Relaxed structures from a DFT study of Si on Ga's site at the As core of the 90° Shockley partial in GaAs (F-43m)

They can include metastable forms and reference structures, such as a clean host or a free molecule. Learned potentials proposed many of the starting structures, and made any amorphous part.

The defect in the dipole's cell (As288Ga287Si, charge +1), relaxed in r2SCAN:
576
Lattice="19.6274 -19.6999 0.0151 21.968 19.6999 -0.0305 0 0 16.0337" pbc="T T T"
Ga 22.717 -15.99 0.009
As 22.616 -13.537 0.007
Ga 17.969 -12.734 0.007
As 10.972 -10.297 0.013
As 17.955 -10.271 0.008
As 24.872 -10.234 0.005
Ga 20.276 -9.444 0.007
As 20.319 -6.985 0.01
As 27.193 -6.991 0.008
Ga 15.699 -6.161 0.003
Ga 22.637 -6.155 0.009
Ga 29.495 -6.213 0.021
Ga 8.605 -6.136 0.013
As 29.554 -3.773 0.036
As 36.222 -3.772 0.005
As 8.517 -3.671 0.017
As 15.826 -3.699 0.003
As 22.756 -3.697 0.012
Ga 3.823 -2.875 0.006
Ga 18.188 -2.881 0.01
Ga 25.073 -2.862 0.012
As 18.519 -0.434 0.009
As 25.354 -0.41 0
Ga 35.704 0.293 0.012
Ga 1.125 0.417 -0.001
Ga 20.845 0.421 -0.001
Ga 27.674 0.436 0.003
As 35.375 2.756 -0.014
As 21.127 2.868 0.005
As 28.07 2.865 0.022
As 14.347 3 0.001
Ga 16.639 3.75 0.003
Ga 23.456 3.708 0.011
As 30.565 6.084 0.02
As 16.707 6.183 0.008
As 23.574 6.162 0.003
Ga 32.915 6.899 -0.007
Ga 19.003 6.989 0
Ga 25.902 6.981 0.01
As 12.131 9.421 -0.011
As 19.026 9.434 -0.001
As 25.944 9.441 -0.002
Ga 14.435 10.203 0.027
Ga 21.324 10.262 -0.008
Ga 28.273 10.251 0.006
As 21.289 12.716 -0.017
As 28.253 12.719 -0.011
Ga 16.681 13.487 -0.008
Ga 23.591 13.539 -0.019
Ga 31.819 -2.931 0.1
As 3.478 -0.419 0.057
Ga 7.901 0.425 0.071
Ga 30.47 3.6 0.087
As 14.411 12.633 0.064
As 32.195 -0.516 0.162
Ga 13.897 0.616 0.254
Ga 11.624 0.617 1.338
Ga 12.179 -6.077 1.946
As 12.241 -3.586 1.864
Ga 39.257 0.406 1.925
As 10.96 2.936 1.908
As 16.957 -16.839 1.99
Ga 19.26 -15.996 2.001
As 19.154 -13.543 2.006
As 26.041 -13.495 1.993
Ga 14.453 -12.769 2.014
Ga 21.459 -12.717 2.007
As 14.46 -10.282 2.007
As 21.431 -10.263 2.009
As 28.309 -10.243 1.995
Ga 30.621 -9.485 2.004
Ga 9.816 -9.42 2.022
Ga 16.793 -9.448 2.015
Ga 23.733 -9.431 2.012
As 30.616 -7.06 2.009
As 16.839 -6.978 2.022
As 23.765 -6.981 2.013
As 9.832 -6.921 2.011
Ga 19.176 -6.162 2.018
Ga 26.07 -6.17 2.011
As 5.035 -3.677 2.019
As 19.302 -3.701 2.028
As 26.159 -3.717 2.013
Ga 21.64 -2.865 2.02
Ga 28.46 -2.918 2.021
Ga 35.134 -2.885 2.019
Ga 14.678 -2.831 1.988
As 28.72 -0.466 1.982
As 34.609 -0.523 1.997
As 21.92 -0.413 2.024
Ga 17.487 0.419 2.035
Ga 24.252 0.436 2.011
As 4.235 2.876 1.998
As 17.707 2.869 2.011
As 24.593 2.879 2.02
Ga 34.134 3.527 2.004
Ga 20.015 3.698 2.014
Ga 26.956 3.695 2.045
Ga 6.485 3.768 1.964
Ga 13.207 3.826 1.981
As 34.089 6.039 1.993
As 13.264 6.243 2.008
As 20.124 6.15 2.006
As 27.065 6.156 2.018
Ga 29.423 6.93 2.039
Ga 8.699 7.027 1.954
Ga 15.574 6.983 2.013
Ga 22.433 6.986 2.009
As 15.584 9.415 2.023
As 22.473 9.443 1.999
As 29.458 9.419 2.009
Ga 17.874 10.242 2.001
Ga 24.787 10.27 2.001
As 17.839 12.686 1.992
As 24.767 12.731 1.99
Ga 20.123 13.525 1.984
Ga 27.085 13.559 1.995
As 20.017 15.976 1.966
Ga 22.294 16.812 1.965
As 21.971 19.268 1.951
Ga 32.887 -6.213 2.069
As 32.873 -3.775 2.127
Ga 7.353 -2.811 2.059
As 15.181 -0.409 2.071
Ga 4.646 0.432 2.054
As 31.684 2.736 2.078
As 7.034 -0.353 2.2
Ga 31.054 0.321 2.18
As 11.759 -0.373 3.671
Ga 35.902 0.385 3.829
Ga 11.177 -2.774 3.92
Ga 9.852 3.819 3.938
As 20.426 -16.825 4.007
Ga 22.715 -15.988 4.013
As 15.679 -13.546 4.01
As 22.61 -13.54 4.013
Ga 17.995 -12.719 4.012
Ga 24.9 -12.712 4.01
As 10.98 -10.28 4.022
As 17.971 -10.261 4.014
As 24.864 -10.268 4.013
Ga 27.16 -9.465 4.004
Ga 13.303 -9.407 4.004
Ga 20.288 -9.44 4.015
As 20.33 -6.983 4.018
As 27.164 -7.034 4.013
As 13.326 -6.914 3.986
Ga 29.472 -6.312 4.01
Ga 22.643 -6.152 4.018
Ga 15.683 -6.124 4.024
Ga 8.678 -6.029 4.022
As 29.48 -3.902 3.998
As 36.261 -3.769 3.997
As 15.779 -3.654 4.038
As 22.763 -3.697 4.021
As 8.701 -3.514 4.027
Ga 3.797 -2.883 4.009
Ga 18.162 -2.86 4.031
Ga 25.079 -2.871 4.019
As 3.457 -0.426 4.007
As 25.343 -0.42 4.015
As 38.236 -0.435 3.959
Ga 1.126 0.424 3.977
Ga 27.654 0.397 3.965
As 28.136 2.826 4.034
As 35.439 2.824 3.985
As 14.281 2.881 3.97
As 21.134 2.87 4.022
As 7.569 2.997 3.991
Ga 16.58 3.688 4.01
Ga 23.464 3.709 4.024
Ga 37.747 3.696 3.969
As 16.68 6.138 4.014
As 9.842 6.246 3.952
As 23.585 6.169 4.013
Ga 32.936 6.923 3.999
Ga 12.136 7.033 4.009
Ga 18.981 6.962 4.006
Ga 25.915 6.996 4.016
As 19.015 9.411 3.999
As 12.129 9.458 4.012
As 25.966 9.464 4.004
Ga 14.437 10.226 4.018
Ga 21.312 10.251 4
Ga 28.301 10.29 4.004
As 14.42 12.657 4.029
As 21.281 12.706 3.987
As 28.31 12.777 3.993
Ga 16.7 13.492 4
Ga 23.58 13.533 3.988
As 23.47 15.988 3.974
Ga 18.88 16.809 3.976
As 18.495 -0.413 4.089
Ga 14.06 0.416 4.065
Ga 20.846 0.422 4.059
Ga 30.574 3.57 4.092
As 30.594 6.069 4.054
Ga 31.705 -3.026 4.156
Ga 8.057 0.613 4.264
As 31.215 -0.624 4.605
Ga 10.321 0.613 5.35
As 28.947 -0.597 5.784
As 34.896 -0.467 5.863
As 10.938 2.934 5.919
As 16.969 -16.826 6.012
Ga 19.271 -15.99 6.018
As 19.162 -13.536 6.021
As 26.039 -13.494 6.028
Ga 14.507 -12.712 6.014
Ga 21.466 -12.715 6.022
As 21.435 -10.26 6.022
As 14.487 -10.242 6.006
As 28.311 -10.244 6.009
Ga 30.614 -9.462 6.034
Ga 9.819 -9.412 6.024
Ga 16.816 -9.429 6.018
Ga 23.736 -9.431 6.017
As 16.859 -6.967 6.016
As 23.768 -6.982 6.022
As 30.615 -7.033 6.037
As 9.832 -6.917 6.026
Ga 19.193 -6.153 6.023
Ga 26.075 -6.183 6.02
Ga 12.177 -6.072 6.009
As 5.011 -3.699 6.008
As 19.324 -3.696 6.025
As 26.16 -3.736 6.024
As 12.23 -3.578 6.007
Ga 28.466 -2.993 5.986
Ga 21.665 -2.862 6.032
Ga 35.117 -2.933 5.978
Ga 7.322 -2.832 6.011
As 21.992 -0.415 6.046
Ga 4.485 0.434 6.035
Ga 24.33 0.436 6.046
Ga 39.348 0.43 5.951
As 4.225 2.888 6.007
As 17.684 2.863 6.02
As 24.615 2.883 6.025
Ga 13.228 3.734 5.979
Ga 20.001 3.691 6.017
Ga 26.978 3.692 6.011
Ga 34.255 3.672 6.009
Ga 6.49 3.769 6.02
As 20.116 6.147 6.012
As 34.157 6.138 6.001
As 13.251 6.179 5.999
As 27.073 6.156 6.018
Ga 8.703 7.02 5.973
Ga 15.553 6.97 6.011
Ga 22.426 6.982 6.01
Ga 29.423 6.956 6.029
As 15.575 9.408 6.015
As 22.469 9.439 6.004
As 29.458 9.437 6.012
Ga 17.875 10.218 6.002
Ga 24.782 10.264 6.003
As 17.855 12.658 5.986
As 24.758 12.723 5.993
Ga 20.132 13.521 5.993
Ga 27.075 13.541 5.99
As 20.04 15.974 5.977
Ga 22.315 16.818 5.985
As 22.05 19.282 5.98
Ga 32.918 -6.273 6.058
As 32.896 -3.844 6.101
Ga 14.641 -2.799 6.064
As 6.781 -0.411 6.094
Ga 17.323 0.421 6.087
As 31.924 2.801 6.103
As 14.926 -0.346 6.205
Ga 32.64 0.416 6.294
As 10.191 -0.398 7.671
Ga 35.981 0.377 7.849
Ga 10.831 -2.797 7.92
Ga 9.864 3.787 7.937
As 20.433 -16.822 8.029
Ga 22.72 -15.984 8.03
As 15.68 -13.538 8.024
As 22.621 -13.53 8.028
Ga 17.997 -12.711 8.027
Ga 24.902 -12.666 8.022
As 10.984 -10.264 8.033
As 17.973 -10.25 8.027
As 24.882 -10.224 8.023
Ga 13.316 -9.428 8.014
Ga 20.292 -9.429 8.027
Ga 27.186 -9.418 8.014
As 13.358 -6.951 7.994
As 20.337 -6.97 8.031
As 27.216 -6.972 8.026
Ga 29.522 -6.178 8.04
Ga 8.604 -6.133 8.03
Ga 15.707 -6.149 8.024
Ga 22.658 -6.143 8.031
As 36.269 -3.813 7.956
As 8.514 -3.668 8.033
As 15.832 -3.689 8.024
As 22.795 -3.683 8.035
As 29.587 -3.721 8.036
Ga 3.828 -2.874 8.028
Ga 18.195 -2.874 8.033
Ga 25.126 -2.851 8.033
As 18.529 -0.428 8.034
As 25.573 -0.413 7.985
As 38.28 -0.443 7.956
Ga 1.153 0.426 8.042
Ga 20.86 0.423 8.027
Ga 28.007 0.414 7.973
As 35.451 2.811 8.007
As 7.618 2.894 8.003
As 21.129 2.872 8.021
As 28.197 2.862 7.993
As 14.344 3 8.017
Ga 23.459 3.711 8.016
Ga 37.757 3.702 7.998
Ga 16.633 3.755 8.018
As 30.605 6.099 8.026
As 9.834 6.218 7.972
As 16.703 6.187 8.018
As 23.574 6.166 8.016
Ga 32.944 6.944 8.004
Ga 12.132 7 8.002
Ga 19 6.99 8.015
Ga 25.903 6.983 8.012
As 12.13 9.43 8.013
As 19.026 9.432 8.01
As 25.945 9.444 8.009
Ga 14.438 10.199 8.024
Ga 21.323 10.262 8.008
Ga 28.274 10.256 8.013
As 14.425 12.629 8.042
As 21.293 12.715 8
As 28.252 12.723 8.003
Ga 16.71 13.45 7.983
Ga 23.594 13.541 8.001
As 23.494 15.997 7.993
Ga 18.882 16.791 7.977
As 3.495 -0.417 8.087
Ga 7.897 0.425 8.084
Ga 30.605 3.611 8.056
Ga 31.912 -3.027 8.168
Ga 13.891 0.616 8.272
As 32.525 -0.637 8.578
Ga 11.62 0.618 9.35
As 34.775 -0.66 9.694
As 12.238 -3.582 9.882
As 10.958 2.935 9.923
As 16.974 -16.83 10.03
Ga 19.276 -15.986 10.035
As 19.163 -13.534 10.032
As 26.042 -13.492 10.012
Ga 14.469 -12.754 10.028
Ga 21.468 -12.706 10.03
As 14.468 -10.27 10.026
As 21.444 -10.251 10.03
As 28.308 -10.239 10.016
Ga 30.613 -9.476 10.031
Ga 9.818 -9.413 10.042
Ga 16.801 -9.44 10.033
Ga 23.747 -9.416 10.032
As 16.847 -6.97 10.04
As 23.791 -6.963 10.034
As 30.611 -7.045 10.042
As 9.832 -6.916 10.031
Ga 19.186 -6.154 10.036
Ga 12.179 -6.073 9.966
Ga 26.101 -6.144 10.031
As 5.035 -3.678 10.041
As 19.32 -3.693 10.044
As 26.223 -3.686 10.04
Ga 35.154 -3.076 9.972
Ga 21.664 -2.856 10.034
Ga 14.675 -2.829 10.006
As 21.995 -0.408 10.021
Ga 17.48 0.425 10.048
Ga 24.368 0.427 9.985
Ga 39.297 0.421 9.985
As 4.237 2.878 10.02
As 17.705 2.876 10.024
As 24.618 2.879 10.006
Ga 34.162 3.569 10.01
Ga 20.013 3.704 10.025
Ga 26.978 3.688 9.995
Ga 6.487 3.77 9.983
Ga 13.205 3.825 9.997
As 34.105 6.067 10.004
As 13.263 6.241 10.023
As 20.121 6.157 10.022
As 27.074 6.152 10.007
Ga 29.424 6.947 10.027
Ga 8.699 7.03 9.974
Ga 15.574 6.982 10.025
Ga 22.431 6.989 10.02
As 15.583 9.412 10.03
As 22.472 9.445 10.016
As 29.458 9.431 10.016
Ga 17.878 10.229 10.015
Ga 24.787 10.269 10.014
As 17.848 12.67 10.002
As 24.767 12.73 10.009
Ga 20.129 13.517 10.003
Ga 27.085 13.558 10.012
As 20.025 15.969 9.989
Ga 22.302 16.811 9.992
As 21.994 19.27 9.996
Ga 32.921 -6.335 10.088
Ga 28.542 -2.881 10.056
Ga 7.353 -2.812 10.078
As 15.176 -0.408 10.087
As 28.963 -0.436 10.084
Ga 4.651 0.434 10.084
As 31.718 2.821 10.127
As 32.913 -3.922 10.167
As 7.038 -0.354 10.219
Ga 31.306 0.412 10.382
As 11.753 -0.371 11.688
Ga 11.174 -2.774 11.938
As 38.103 -0.451 11.925
Ga 35.701 0.328 11.87
As 20.437 -16.824 12.036
Ga 22.724 -15.98 12.036
As 15.653 -13.575 12.031
As 22.618 -13.53 12.034
Ga 17.978 -12.734 12.035
Ga 24.908 -12.696 12.03
As 10.977 -10.29 12.041
As 17.964 -10.273 12.033
As 24.881 -10.246 12.033
Ga 13.297 -9.415 12.024
Ga 20.285 -9.443 12.034
Ga 27.178 -9.43 12.026
As 20.335 -6.984 12.034
As 27.203 -6.984 12.038
As 13.325 -6.92 12.004
Ga 15.68 -6.127 12.041
Ga 22.652 -6.145 12.034
Ga 8.677 -6.031 12.041
As 36.262 -3.808 12.011
As 22.785 -3.689 12.035
As 8.701 -3.516 12.046
Ga 3.796 -2.886 12.033
Ga 18.161 -2.859 12.04
Ga 25.108 -2.856 12.035
As 3.457 -0.428 12.037
As 25.413 -0.405 12.027
Ga 1.125 0.423 12.022
Ga 20.859 0.422 12.039
Ga 27.735 0.453 11.995
As 35.384 2.777 11.996
As 14.283 2.882 11.985
As 21.139 2.871 12.024
As 28.087 2.883 12.031
As 7.571 2.994 12.008
Ga 16.582 3.693 12.025
Ga 23.472 3.707 12.016
Ga 37.722 3.664 12
Ga 9.854 3.815 11.955
As 16.679 6.143 12.031
As 9.841 6.241 11.969
As 23.586 6.166 12.018
Ga 32.924 6.909 12.018
Ga 12.134 7.025 12.025
Ga 18.981 6.966 12.026
Ga 25.917 6.988 12.015
As 12.129 9.448 12.027
As 19.011 9.416 12.024
As 25.966 9.457 12.013
Ga 14.446 10.185 12.044
Ga 21.311 10.249 12.019
Ga 28.299 10.289 12.018
As 21.278 12.704 12.012
As 28.31 12.774 12.01
Ga 16.706 13.454 12.014
Ga 23.579 13.529 12.009
As 23.468 15.985 12.001
Ga 18.867 16.8 11.987
Ga 29.511 -6.218 12.052
As 29.569 -3.768 12.066
As 15.778 -3.656 12.052
As 18.502 -0.412 12.087
Ga 14.056 0.418 12.081
Ga 30.474 3.644 12.089
As 30.567 6.114 12.059
As 14.435 12.604 12.07
Ga 31.867 -3.045 12.198
Ga 8.059 0.611 12.28
As 32.295 -0.614 12.499
Ga 10.327 0.613 13.377
As 34.654 -0.597 13.853
As 10.941 2.935 13.936
As 16.948 -16.843 14.03
Ga 19.258 -16.001 14.035
As 19.151 -13.546 14.039
As 26.039 -13.497 14.045
Ga 14.438 -12.794 14.033
Ga 21.459 -12.717 14.039
As 14.452 -10.301 14.022
As 21.435 -10.26 14.039
As 28.305 -10.251 14.026
Ga 16.787 -9.464 14.033
Ga 30.606 -9.477 14.045
Ga 9.816 -9.421 14.044
Ga 23.739 -9.422 14.033
As 16.842 -6.993 14.03
As 23.778 -6.968 14.039
As 9.831 -6.924 14.043
Ga 19.179 -6.169 14.034
Ga 12.175 -6.077 14.026
Ga 26.088 -6.148 14.04
As 5.012 -3.704 14.027
As 19.311 -3.708 14.032
As 26.193 -3.688 14.047
As 12.231 -3.581 14.023
Ga 35.103 -3.012 14.002
Ga 21.651 -2.87 14.034
Ga 7.324 -2.837 14.03
As 21.962 -0.421 14.035
As 28.792 -0.418 14.031
Ga 24.283 0.441 14.022
Ga 39.22 0.4 13.962
As 4.231 2.886 14.025
As 17.689 2.863 14.033
As 24.588 2.885 14.034
Ga 34.105 3.474 14.029
Ga 13.232 3.732 13.996
Ga 20.009 3.688 14.028
Ga 26.936 3.713 14.043
Ga 6.495 3.767 14.038
As 34.067 6.001 14.016
As 20.119 6.145 14.029
As 13.254 6.175 14.015
As 27.057 6.169 14.034
Ga 8.701 7.014 13.988
Ga 15.557 6.965 14.037
Ga 22.432 6.976 14.025
As 22.47 9.433 14.021
As 29.45 9.443 14.032
Ga 17.87 10.227 14.03
Ga 24.785 10.255 14.019
As 17.839 12.672 14.029
As 24.759 12.715 14.01
Ga 20.12 13.524 14.013
Ga 27.076 13.536 14.009
As 20.016 15.979 14.001
Ga 22.294 16.82 14.002
As 21.967 19.278 13.987
As 30.605 -7.053 14.057
Ga 32.914 -6.339 14.096
Ga 28.513 -2.906 14.069
Ga 14.641 -2.801 14.079
As 6.79 -0.415 14.115
Ga 4.494 0.435 14.054
Ga 17.328 0.421 14.092
As 31.594 2.678 14.103
Ga 29.404 6.966 14.055
As 15.577 9.401 14.053
As 32.893 -3.934 14.176
As 14.929 -0.346 14.217
Si 31.07 0.285 14.286
As 10.194 -0.401 15.696
Ga 10.834 -2.801 15.938
As 20.43 -16.829 16.036
As 15.645 -13.574 16.039
Ga 24.896 -12.673 16.037
Ga 13.301 -9.45 16.028
Ga 27.174 -9.432 16.029
As 13.351 -6.968 16.008
As 38.108 -0.456 15.954
As 7.622 2.892 16.021
Ga 37.698 3.662 16.001
Ga 9.868 3.785 15.954
As 9.835 6.215 15.987
Ga 12.135 6.993 16.016
As 23.487 15.996 16.002
Ga 18.844 16.799 15.998
